Relaxed structures: amorphous SiO2/HfO2 with an oxide layer of 50% Ag and 50% W

Each slab has the added oxide between SiO2 below and HfO2 above. Learned potentials melted, quenched and relaxed it. DFT then relaxed only its middle, for up to 12 steps.

A slab (Ag4Hf24O110Si24W4), relaxed in r2SCAN:
166
Lattice="10.5 0 0 0 10.5 0 0 0 30" pbc="T T F"
O 7.79 6.24 5.466
O 4.939 6.402 5.518
O 10.41 6.859 5.457
O 6.233 4.165 5.691
O 9.533 4.225 5.797
O 2.525 7.428 5.841
O 0.733 9.463 5.828
O 2.498 0.951 6.006
Si 6.339 5.727 6.021
Si 9.263 5.832 6.049
O 10.414 1.648 6.113
O 7.831 2.153 6.088
Si 0.988 7.881 6.177
O 5.089 1.95 6.25
Si 1.001 0.464 6.454
Si 9.294 2.764 6.522
Si 6.422 2.822 6.559
Si 3.802 6.824 6.633
Si 3.625 1.691 6.918
O 2.949 3.075 7.405
O 6.349 5.993 7.628
O 4.55 7.909 7.598
O 3.467 5.588 7.667
O 9.305 6.053 7.673
O 0.857 7.606 7.779
O 1.061 4.887 8.016
O 0.977 0.293 8.06
O 9.174 3.035 8.146
O 6.599 3.22 8.146
O 7.126 8.416 8.103
O 3.947 0.714 8.151
Si 2.572 4.368 8.279
Si 5.906 7.375 8.333
Si 0.24 6.236 8.409
O 9.079 9.995 8.792
O 6.504 0.295 8.896
Si 7.905 3.385 9.123
Si 7.565 9.588 9.122
Si 0.048 10.42 9.306
Si 4.97 0.549 9.366
O 2.687 3.958 9.858
O 8.07 4.82 9.915
O 5.674 7.182 9.918
O 0.327 6.398 9.991
O 10.37 1.215 10.245
O 0.783 9.283 10.193
O 4.423 9.795 10.22
O 4.895 1.854 10.321
O 7.784 2.329 10.348
O 7.447 9.016 10.642
Si 6.453 7.834 11.198
Si 2.365 3.749 11.453
Si 8.155 5.29 11.499
Si 0.517 6.182 11.585
Si 0.084 1.471 11.818
O 7.347 6.645 11.81
Si 1.151 9.102 11.758
Si 4.204 9.552 11.813
Si 4.781 1.947 11.937
O 1.222 2.636 11.854
O 1.799 5.216 11.939
Si 7.729 2.512 11.959
O 9.672 5.438 12.031
O 2.728 8.967 12.06
O 3.749 3.203 12.18
O 5.378 8.514 12.205
O 0.584 7.666 12.251
O 7.582 4.061 12.368
O 0.605 0.018 12.453
O 4.173 0.54 12.507
O 6.32 1.901 12.514
O 9.143 1.865 12.499
Ag 2.182 0.579 14.22
O 5.351 6.576 14.289
O 7.384 8.51 14.707
Ag 3.445 5.817 14.871
Ag 7.287 1.12 14.955
O 4.565 9.369 15.02
O 1.146 2.309 15.249
W 6.605 7.107 15.421
O 6.073 3.05 15.491
O 7.899 5.822 15.49
O 3.753 1.565 15.662
O 9.431 0.775 15.862
O 10.466 8.172 15.922
O 9.386 3.562 16.341
W 4.246 10.44 16.332
O 2.322 9.814 16.376
W 10.418 2.098 16.463
Hf 7.394 4.072 16.526
O 2.768 4.461 16.515
O 5.952 0.503 16.657
Hf 4.396 3.377 16.737
O 2.549 7.129 16.66
Ag 8.388 9.293 16.671
O 5.657 5.091 16.884
W 1.267 8.416 17.032
O 6.139 7.558 17.122
O 7.118 2.691 18.097
O 0.551 1.754 18.156
Hf 2.428 5.651 18.195
O 4.371 9.865 18.208
O 4.225 2.05 18.281
O 0.622 4.61 18.336
O 0.622 9.59 18.313
O 7.842 5.13 18.372
O 0.909 7.103 18.468
O 7.655 10.391 18.523
O 4.179 4.522 18.648
Hf 6.021 0.995 18.731
Hf 9.618 6.069 18.768
Hf 5.67 6.165 18.754
O 8.779 7.766 19.007
O 3.799 7.059 19.095
Hf 0.792 0.332 19.789
O 6.108 7.827 19.849
Hf 7.585 3.581 19.948
Hf 0.588 3.506 20.026
Hf 4.269 8.862 19.962
Hf 7.785 9.112 19.985
O 9.349 2.567 20.087
Hf 3.895 3.146 20.095
O 2.089 2.132 20.183
O 5.883 2.414 20.284
O 2.376 4.756 20.361
O 6.125 5.059 20.418
O 2.519 9.983 20.421
O 5.848 10.246 20.441
O 9.54 5.128 20.466
O 9.52 10.221 20.52
O 0.703 3.734 22.112
O 4.201 3.732 22.112
O 7.702 3.733 22.113
O 0.7 8.983 22.114
O 4.202 8.983 22.116
O 7.702 8.983 22.116
O 0.703 1.008 22.308
O 4.205 1.008 22.308
O 7.702 1.007 22.313
O 0.706 6.258 22.305
O 4.202 6.258 22.309
O 7.703 6.256 22.312
Hf 2.453 5.144 22.597
Hf 5.951 5.145 22.597
Hf 9.454 5.144 22.596
Hf 2.453 10.395 22.597
Hf 5.952 10.394 22.602
Hf 9.453 10.394 22.6
Hf 0.704 2.481 23.695
Hf 4.203 2.479 23.696
Hf 7.703 2.479 23.697
Hf 0.704 7.728 23.696
Hf 4.202 7.729 23.698
Hf 7.704 7.729 23.698
O 2.454 1.332 24.122
O 5.952 1.332 24.127
O 9.453 1.331 24.123
O 2.453 3.772 24.069
O 5.949 3.771 24.068
O 9.453 3.77 24.067
O 2.454 6.581 24.125
O 5.951 6.582 24.122
O 9.456 6.579 24.121
O 2.449 9.022 24.067
O 5.952 9.021 24.073
O 9.453 9.019 24.07

A slab (Ag4Hf24O110Si24W4), relaxed in r2SCAN:
166
Lattice="10.5 0 0 0 10.5 0 0 0 30" pbc="T T F"
O 7.074 5.351 5.433
O 8.519 3.264 5.504
O 4.987 6.878 5.593
O 9.658 9.838 5.625
O 0.181 1.954 5.773
O 0.359 4.674 5.785
O 10.15 7.222 5.796
O 5.812 2.971 5.872
O 3.707 4.437 5.908
O 2.232 6.563 5.863
O 7.643 7.976 5.874
Si 7.146 3.866 6.102
Si 6.57 6.749 6.084
Si 9.993 3.36 6.196
Si 3.713 6.039 6.256
Si 9.18 8.419 6.301
Si 0.029 0.477 6.424
Si 0.732 6.16 6.365
O 3.584 1.677 6.516
Si 4.358 3.107 6.605
O 1.559 10.446 6.633
Si 2.772 0.63 7.475
O 7.267 3.893 7.726
O 6.54 6.491 7.672
O 9.819 3.483 7.807
O 9.779 0.637 7.869
O 3.912 6.239 7.86
O 9.44 8.628 7.92
O 0.684 6.24 7.995
O 3.672 9.899 8.076
O 4.418 3.445 8.175
O 2.139 1.494 8.703
Si 8.556 4.02 8.681
Si 5.299 6.483 8.684
Si 9.726 9.904 8.945
O 8.817 5.601 9.004
O 5.188 7.99 9.306
Si 10.231 6.343 9.352
Si 4.028 9.104 9.466
Si 4.72 3.938 9.693
O 5.602 5.311 9.735
O 0.612 9.582 9.78
O 8.477 10.309 9.847
O 8.255 3.237 10.043
O 2.747 8.25 10.052
Si 1.406 1.854 10.169
O 1.004 3.405 10.209
O 9.499 7.582 10.221
O 3.342 4.447 10.347
O 0.848 5.84 10.422
O 5.648 2.846 10.504
O 4.408 10.241 10.555
O 10.459 1.26 10.841
Si 1.828 4.626 10.897
Si 1.584 8.908 10.961
Si 7.15 2.815 11.146
Si 9.028 0.517 11.198
O 2.653 1.701 11.185
O 7.79 1.417 11.728
Si 3.524 0.438 11.759
Si 9.613 8.118 11.751
O 0.712 8 11.998
O 2.281 9.897 12.013
O 9.25 9.69 12.136
O 7.16 3.802 12.429
O 1.965 4.693 12.503
O 8.655 7.223 12.688
O 4.366 0.807 13.011
Ag 0.369 3.776 13.438
Si 7.805 3.742 13.909
Ag 3.161 5.746 13.967
O 9.114 2.845 14.083
Si 8.22 6.847 14.183
O 8.089 5.269 14.348
Ag 10.022 0.98 14.429
Ag 5.412 0.506 14.688
O 6.821 7.568 14.668
O 6.639 3.178 14.931
O 0.452 9.647 14.927
O 9.382 7.362 15.189
O 1.529 6.903 15.609
O 4.282 6.728 15.686
W 0.323 8.248 15.956
O 6.622 0.792 16.41
W 6.047 7.338 16.378
W 6.533 2.532 16.667
O 0.818 3.508 16.711
O 6.564 5.789 16.815
O 4.87 3.195 17.061
O 8.108 3.254 17.186
Hf 2.941 6.966 17.205
O 1.847 8.74 17.183
O 7.247 8.32 17.342
O 9.886 8.605 17.506
O 4.682 8.145 17.619
O 1.485 5.741 18.107
W 0.896 4.012 18.327
O 3.869 5.632 18.647
O 6.47 2.29 18.778
O 9.682 5.117 18.859
O 2.886 0.03 19.036
O 9.873 0.076 18.975
O 2.502 3.277 18.971
Hf 4.672 3.738 19.028
Hf 8.323 9.079 19.031
Hf 1.043 9.338 19.027
O 10.122 2.767 19.09
Hf 8.177 3.654 19.231
O 6.441 4.806 19.176
O 6.355 9.973 19.152
Hf 4.427 9.156 19.385
O 2.607 7.926 19.463
O 7.868 7.383 20.007
O 10.28 8.083 19.961
Hf 3.036 6.224 20.441
Hf 6.42 1.016 20.484
O 4.596 2.284 20.466
Hf 9.821 6.266 20.503
O 4.852 7.528 20.543
Hf 2.777 1.338 20.625
Hf 9.983 1.284 20.608
Hf 6.37 6.202 20.59
O 8.132 2.263 20.703
O 1.177 5.423 20.89
O 8.163 10.207 20.937
O 4.59 4.945 21.007
O 8.187 5.007 21.026
O 1.166 10.26 20.951
O 1.151 2.301 21.055
O 4.637 10.323 21.057
O 2.904 0.92 22.656
O 6.409 0.917 22.656
O 9.906 0.92 22.659
O 2.903 6.171 22.658
O 6.408 6.167 22.653
O 9.909 6.168 22.653
O 6.407 3.64 22.846
O 6.408 8.889 22.849
O 9.906 8.891 22.85
O 2.907 3.641 22.852
O 9.908 3.64 22.855
O 2.906 8.893 22.855
Hf 1.158 4.756 23.141
Hf 4.657 4.755 23.137
Hf 8.158 4.754 23.136
Hf 1.155 10.007 23.142
Hf 4.658 10.005 23.138
Hf 8.157 10.007 23.14
Hf 2.907 2.168 24.241
Hf 6.407 2.169 24.239
Hf 9.906 2.169 24.245
Hf 2.906 7.419 24.243
Hf 6.407 7.417 24.239
Hf 9.906 7.418 24.239
O 1.157 0.874 24.616
O 4.656 0.872 24.61
O 8.157 0.874 24.615
O 1.155 6.124 24.616
O 4.659 6.121 24.611
O 8.158 6.123 24.609
O 1.157 3.317 24.669
O 4.658 3.314 24.664
O 8.153 3.317 24.666
O 1.154 8.566 24.667
O 4.658 8.564 24.665
O 8.156 8.565 24.666

A slab (Ag4Hf24O110Si24W4), relaxed in r2SCAN:
166
Lattice="10.5 0 0 0 10.5 0 0 0 30" pbc="T T F"
O 1.726 0.815 5.459
O 8.563 4.352 5.513
O 8.873 7.211 5.592
O 9.904 9.843 5.58
O 4.494 1.259 5.658
O 7.326 1.817 5.783
O 9.898 2.016 5.817
O 2.766 3.223 5.84
Si 0.227 0.651 6.121
O 5.592 3.574 6.064
O 6.58 5.995 6.121
Si 2.967 1.622 6.151
Si 8.563 2.838 6.198
Si 8.208 5.837 6.169
Si 5.797 2.002 6.326
O 1.761 5.754 6.345
Si 9.53 8.482 6.408
Si 2.728 4.519 6.794
Si 5.654 4.928 6.93
O 0.451 7.987 6.962
O 4.114 5.325 7.055
Si 1.43 6.865 7.496
O 8.553 8.902 7.621
O 0.432 0.506 7.737
O 2.876 1.287 7.745
O 8.64 5.703 7.739
O 8.455 3.114 7.812
O 5.712 1.647 7.897
O 2.737 7.598 8.126
O 2.188 3.916 8.209
O 6.353 4.644 8.376
Si 7.969 4.474 8.586
Si 1.719 0.686 8.72
O 0.811 6.047 8.748
O 6.681 10.021 9.039
Si 8.082 9.222 9.119
Si 5.961 0.935 9.301
Si 1.65 4.83 9.414
O 2.196 9.794 9.368
Si 2.804 8.331 9.57
O 7.894 7.83 9.941
O 1.355 1.595 10.01
O 9.105 10.149 9.998
O 8.346 4.481 10.135
O 4.341 8.279 10.105
O 4.62 0.679 10.186
O 6.888 1.912 10.208
O 2.944 5.322 10.288
O 0.614 4.161 10.421
O 1.939 7.628 10.787
Si 2.607 6.327 11.536
Si 1.357 1.387 11.63
Si 7.754 7.722 11.563
Si 9.251 10.269 11.626
Si 8.232 4.668 11.738
Si 4.711 8.209 11.702
Si 4.341 0.605 11.799
Si 7.015 1.931 11.822
O 0.271 0.217 11.992
Si 0.627 4.227 12.04
O 7.81 6.187 12.036
O 6.275 8.177 11.977
O 2.873 1.153 12.102
O 8.241 0.93 12.213
O 8.82 8.794 12.192
O 7.272 3.467 12.305
O 3.92 6.902 12.298
O 4.244 9.598 12.37
O 5.592 1.438 12.47
O 0.975 2.72 12.469
O 9.626 4.487 12.518
O 1.609 5.463 12.491
O 3.55 3.084 14.229
O 9.422 6.425 14.79
O 6.195 0.105 15.107
Ag 5.928 2.614 15.075
O 1.063 4.381 15.097
O 4.833 6.575 15.219
O 1.191 1.797 15.281
Ag 9.504 2.33 15.332
O 8.874 9.598 15.254
W 2.513 2.979 15.599
O 6.801 4.843 15.678
W 10.466 5.638 15.887
O 1.327 6.98 15.873
W 7.426 9.993 16.164
Ag 0.459 10.313 16.216
O 6.96 8.005 16.266
W 6.203 6.304 16.394
Hf 3.17 6.642 16.402
O 9.248 4.349 16.495
O 3.473 1.78 16.635
O 8.109 1.191 16.652
O 3.083 4.512 16.706
O 3.705 8.42 16.945
Ag 9.253 8.117 17.58
O 4.929 5.94 17.702
O 10.341 6.082 17.859
O 7.41 6.131 18.153
O 7.103 9.993 18.157
O 9.825 10.206 18.304
O 1.954 10.061 18.412
O 9.864 2.791 18.467
O 1.99 3.021 18.496
O 7.359 3.081 18.457
Hf 8.85 4.591 18.49
O 2.536 6.534 18.51
Hf 3.13 1.279 18.589
Hf 8.587 1.244 18.688
Hf 3.444 4.548 18.824
Hf 3.379 8.596 18.85
O 4.509 2.711 19.053
O 4.454 10.382 19.265
O 5.082 7.983 19.71
Hf 0.865 6.487 19.878
Hf 6.385 6.456 19.919
O 10.228 8.079 19.932
Hf 6.253 9.733 19.949
Hf 0.672 2.902 20.033
Hf 6.187 3.16 20.015
Hf 0.552 9.927 19.956
O 10.195 4.782 20.057
O 5.026 4.92 20.078
O 7.153 1.172 20.322
O 9.984 1.171 20.354
O 2.113 1.262 20.421
O 2.222 4.704 20.435
O 7.553 4.74 20.436
O 7.451 8.169 20.476
O 2.171 8.254 20.46
O 1.016 2.956 22.091
O 6.265 2.956 22.098
O 1.014 6.457 22.093
O 6.263 6.459 22.098
O 1.013 9.956 22.093
O 6.262 9.957 22.098
O 3.544 2.957 22.291
O 8.793 2.958 22.295
O 3.542 6.457 22.292
O 8.791 6.46 22.296
O 3.541 9.957 22.292
O 8.79 9.958 22.295
Hf 2.43 1.207 22.576
Hf 7.679 1.208 22.583
Hf 2.431 4.705 22.576
Hf 7.681 4.708 22.582
Hf 2.429 8.207 22.576
Hf 7.677 8.208 22.585
Hf 5.016 2.956 23.682
Hf 10.268 2.957 23.679
Hf 5.014 6.456 23.682
Hf 10.267 6.457 23.679
Hf 5.013 9.957 23.683
Hf 10.266 9.957 23.679
O 1.061 1.208 24.047
O 1.062 4.705 24.047
O 1.062 8.207 24.05
O 3.869 1.208 24.105
O 6.31 1.206 24.055
O 9.121 1.208 24.108
O 3.87 4.707 24.106
O 6.311 4.706 24.052
O 9.123 4.71 24.107
O 3.869 8.207 24.104
O 6.309 8.207 24.057
O 9.122 8.209 24.108

A slab (Ag4Hf24O110Si24W4), relaxed in r2SCAN:
166
Lattice="10.5 0 0 0 10.5 0 0 0 30" pbc="T T F"
O 9.453 1.031 5.461
O 2.692 1.472 5.474
O 0.976 9.902 5.453
O 3.424 9.337 5.646
O 3.265 4.152 5.696
O 4.354 6.725 5.72
O 9.105 8.671 5.66
O 8.498 3.562 5.843
Si 9.963 10.041 5.973
O 0.69 3.065 6.092
O 5.934 4.643 6.131
Si 2.359 10.477 6.068
Si 2.338 2.895 6.224
O 8.193 6.123 6.187
Si 9.647 2.476 6.256
Si 4.397 5.188 6.334
Si 4.208 8.184 6.466
Si 7.524 4.675 6.571
O 5.645 8.907 6.745
Si 8.807 7.499 6.793
O 9.979 10.101 7.595
O 2.252 0.192 7.701
O 10.143 7.243 7.656
O 9.347 2.107 7.819
O 2.799 2.696 7.78
O 3.351 7.867 7.82
O 7.481 0.161 7.947
O 3.961 5.355 7.903
O 7.769 8.031 7.9
Si 6.704 9.219 7.93
O 7.533 4.379 8.158
Si 9.003 0.622 8.377
Si 2.952 1.328 8.645
Si 3.072 6.487 8.655
O 1.5 6.109 8.788
O 4.458 0.77 8.909
Si 0.207 7.024 9.156
O 5.961 9.131 9.351
Si 7.339 4.393 9.727
O 9.199 0.569 9.965
O 0.668 8.353 9.987
Si 4.967 10.202 10.03
O 2.248 1.583 10.074
O 6.753 5.872 10.143
O 6.188 3.366 10.218
O 9.634 6.345 10.201
O 3.598 6.667 10.159
O 8.76 3.862 10.343
O 3.722 9.337 10.565
O 1.064 3.762 10.917
Si 2.307 2.726 11.234
Si 3.681 7.872 11.23
O 5.676 0.391 11.27
O 3.804 3.358 11.297
Si 9.993 3.664 11.385
Si 9.454 0.653 11.565
Si 5.388 3.504 11.632
Si 0.762 8.573 11.615
Si 6.284 6.324 11.653
Si 9.301 6.407 11.825
O 5.149 7.498 11.915
O 0.147 10.073 11.917
O 9.864 2.171 11.992
O 2.251 7.979 12.037
O 8.049 0.431 12.338
O 5.66 4.968 12.295
O 7.758 6.723 12.257
O 9.732 4.922 12.438
O 10.238 7.576 12.41
Si 6.485 0.854 12.587
O 2.063 2.061 12.667
O 6.093 2.454 12.651
O 2.739 10.084 13.517
O 6.008 0.252 13.976
W 2.241 1.097 14.272
Ag 3.489 8.529 14.812
O 0.673 0.719 14.937
O 2.18 3.187 15.014
Ag 9.629 4.412 15.055
Ag 9.701 9.62 15.354
O 3.609 1.045 15.478
Hf 5.588 0.82 15.851
O 1.078 8.348 15.862
O 1.192 5.624 16.314
O 7.601 1.129 16.384
O 8.265 8.308 16.394
W 1.839 3.669 16.701
O 8.181 4.633 16.743
O 3.362 7.539 16.83
O 5.546 2.576 16.872
O 0.117 3.218 16.871
O 5.564 9.662 16.9
O 6.155 6.427 17.087
W 1.478 7.222 17.113
O 3.351 4.694 17.362
Hf 8.091 6.556 17.5
O 2.622 2.328 17.613
Hf 7.558 2.928 17.636
Hf 7.764 9.904 17.585
Hf 5.111 7.809 17.85
O 10.341 7.376 18.008
O 9.553 10.143 18.224
Hf 4.367 3.304 18.352
O 7.043 8.314 18.729
O 6.873 0.851 18.894
Ag 10.295 1.917 18.917
O 6.238 3.947 18.892
O 2.002 8.005 18.953
O 1.326 4.409 19.105
O 1.36 0.394 19.158
O 8.634 3.217 19.301
O 8.224 6.021 19.424
Hf 0.261 9.103 19.4
O 4.544 7.3 19.662
O 4.164 1.745 19.782
O 3.801 4.398 20.142
Hf 5.858 0.754 20.532
Hf 7.423 4.3 20.498
Hf 2.545 0.761 20.62
W 2.131 4.403 20.647
O 9.404 8.421 20.577
O 4.026 9.844 20.633
Hf 7.597 7.743 20.662
Hf 3.097 8.039 20.734
O 6.523 2.543 21.22
O 1.619 2.646 21.159
O 1.744 6.126 21.179
O 1.498 9.431 21.178
O 6.618 9.488 21.201
O 6.621 6.025 21.284
O 2.662 0.798 22.842
O 7.913 0.797 22.844
O 2.662 4.292 22.84
O 7.911 4.294 22.845
O 2.66 7.797 22.838
O 7.909 7.795 22.843
O 0.134 0.801 23.038
O 5.384 0.793 23.032
O 0.132 4.296 23.036
O 5.383 4.29 23.037
O 0.132 7.797 23.038
O 5.382 7.791 23.034
Hf 1.251 2.548 23.326
Hf 6.502 2.542 23.325
Hf 1.246 6.046 23.322
Hf 6.497 6.042 23.326
Hf 1.248 9.548 23.324
Hf 6.499 9.543 23.325
Hf 3.916 0.792 24.426
Hf 9.165 0.797 24.429
Hf 3.913 4.29 24.426
Hf 9.164 4.294 24.429
Hf 3.911 7.791 24.423
Hf 9.161 7.795 24.428
O 2.621 2.546 24.802
O 7.87 2.546 24.802
O 2.617 6.047 24.793
O 5.058 6.04 24.849
O 7.866 6.048 24.8
O 2.618 9.543 24.797
O 5.06 9.542 24.847
O 7.867 9.546 24.8
O 10.309 9.547 24.85
O 5.063 2.538 24.851
O 10.313 2.548 24.855
O 10.309 6.044 24.851

A slab (Ag4Hf24O110Si24W4), relaxed in r2SCAN:
166
Lattice="10.5 0 0 0 10.5 0 0 0 30" pbc="T T F"
O 9.097 1.572 5.378
O 8.231 4.339 5.467
O 7.171 6.848 5.469
O 8.261 9.441 5.524
O 0.413 10.182 5.768
Si 9.341 0.075 6.03
O 5.529 4.785 6.139
Si 7.1 5.345 6.149
O 3.192 10.084 6.12
Si 8.939 3.014 6.17
Si 7.196 8.347 6.156
O 5.653 8.899 6.174
O 5.599 0.946 6.353
O 2.897 3.779 6.592
O 10.487 3.394 6.681
Si 4.717 10.113 6.739
Si 1.708 10.411 6.751
O 1.726 1.472 7.19
O 7.702 2.66 7.194
Si 4.393 4.19 7.197
Si 1.526 3.075 7.255
Si 6.295 1.896 7.491
O 9.164 0.213 7.647
O 7.541 5.536 7.709
O 7.702 8.119 7.686
O 5.116 2.912 7.893
O 1.435 9.415 8.008
O 4.487 10.1 8.348
O 4.138 5.215 8.43
O 6.744 0.899 8.682
Si 7.386 6.855 8.652
O 1.603 3.578 8.788
Si 8.28 0.438 8.968
O 5.848 6.997 9.151
Si 5.06 5.687 9.63
Si 1.542 9.868 9.623
O 1.417 1.004 9.831
O 9.12 1.493 9.854
O 6.251 4.628 9.905
O 8.343 6.747 9.936
O 8.061 9.686 9.983
Si 4.425 10.19 9.95
Si 1.58 2.62 10.149
O 2.981 9.54 10.287
O 4.611 1.213 10.454
O 0.498 8.978 10.513
O 5.526 9.294 10.67
O 4.176 5.892 10.926
O 2.904 2.977 11.019
O 0.297 2.992 11.089
Si 9.328 2.324 11.217
Si 7.011 9.522 11.218
O 8.114 3.357 11.268
O 1.652 6.664 11.291
Si 6.78 4.222 11.371
Si 4.285 2.306 11.607
Si 8.205 6.867 11.558
Si 0.623 7.856 11.716
O 5.502 3.369 11.906
Si 3.085 6.351 11.989
O 7.404 8.189 12.022
O 7.326 5.592 12.114
O 9.728 7.093 12.059
O 7 0.327 12.175
O 9.251 1.519 12.648
O 3.546 7.729 12.679
O 4.035 1.598 13.026
O 1.17 8.605 13.072
O 2.958 5.222 13.164
Si 7.851 1.02 13.378
Ag 1.665 1.013 13.6
O 6.953 2.167 14.097
W 2.648 8.272 14.307
O 8.248 10.344 14.437
O 3.384 9.787 14.614
Si 3.586 5.207 14.684
O 4.693 4.019 14.809
Hf 4.813 1.938 14.871
O 3.808 6.829 14.988
O 2.74 1.971 15.323
O 7.367 7.804 15.293
O 5.838 0.233 15.454
Ag 7.633 3.459 15.709
O 1.475 8.066 15.659
O 2.475 4.827 15.822
W 7.177 9.559 15.803
O 10.429 5.057 16.672
Hf 2.771 3.175 16.839
Hf 6.737 6.685 16.934
O 9.569 1.821 16.968
O 4.581 2.128 17.012
O 5.806 8.655 17.036
O 7.896 5.034 17.126
Ag 10.344 8.768 17.115
O 8.249 9.913 17.127
O 5.073 5.688 17.195
Ag 2.558 6.729 17.233
O 8.608 7.186 18.036
W 9.585 5.531 18.083
O 1.312 2.908 18.297
W 10.193 1.895 18.552
O 0.582 0.289 18.68
O 3.628 3.759 18.689
O 0.574 6.549 18.73
O 6.128 0.229 18.804
O 6.216 3.601 18.9
O 9.47 3.753 18.915
O 6.239 7.054 18.947
Hf 5.024 8.912 18.861
Hf 4.975 1.932 19.031
O 3.518 10.211 19.009
Hf 4.889 5.379 19.195
O 3.636 7.388 19.164
O 8.714 1.626 19.738
O 8.658 5.56 20.108
Hf 2.017 0.19 20.215
Hf 1.943 6.885 20.248
O 8.673 9.009 20.223
Hf 7.48 0.08 20.294
Hf 2.221 3.592 20.274
Hf 7.66 3.718 20.25
Hf 7.725 7.291 20.278
O 3.422 1.869 20.365
O 3.368 5.33 20.546
O 0.868 1.926 20.701
O 1.332 8.817 20.698
O 6.085 8.903 20.696
O 6.313 1.887 20.771
O 0.923 5.17 20.804
O 6.237 5.268 20.788
O 2.141 0.086 22.377
O 7.393 0.094 22.384
O 2.144 3.59 22.378
O 7.394 3.584 22.383
O 2.143 7.088 22.382
O 7.393 7.088 22.383
O 4.865 0.09 22.573
O 10.114 0.088 22.572
O 4.866 3.587 22.576
O 10.116 3.59 22.575
O 4.867 7.088 22.577
O 10.114 7.089 22.576
Hf 0.73 1.839 22.859
Hf 5.983 1.838 22.869
Hf 0.731 5.339 22.864
Hf 5.98 5.337 22.866
Hf 0.731 8.839 22.863
Hf 5.98 8.84 22.864
Hf 3.394 0.087 23.962
Hf 8.646 0.088 23.967
Hf 3.394 3.586 23.965
Hf 8.646 3.587 23.968
Hf 3.395 7.087 23.966
Hf 8.645 7.088 23.966
O 2.1 1.839 24.332
O 7.351 1.841 24.346
O 2.1 5.339 24.339
O 7.351 5.34 24.339
O 2.1 8.842 24.337
O 7.35 8.842 24.337
O 4.541 1.836 24.391
O 9.794 1.837 24.387
O 4.542 5.337 24.39
O 9.792 5.338 24.39
O 4.541 8.838 24.388
O 9.792 8.838 24.39
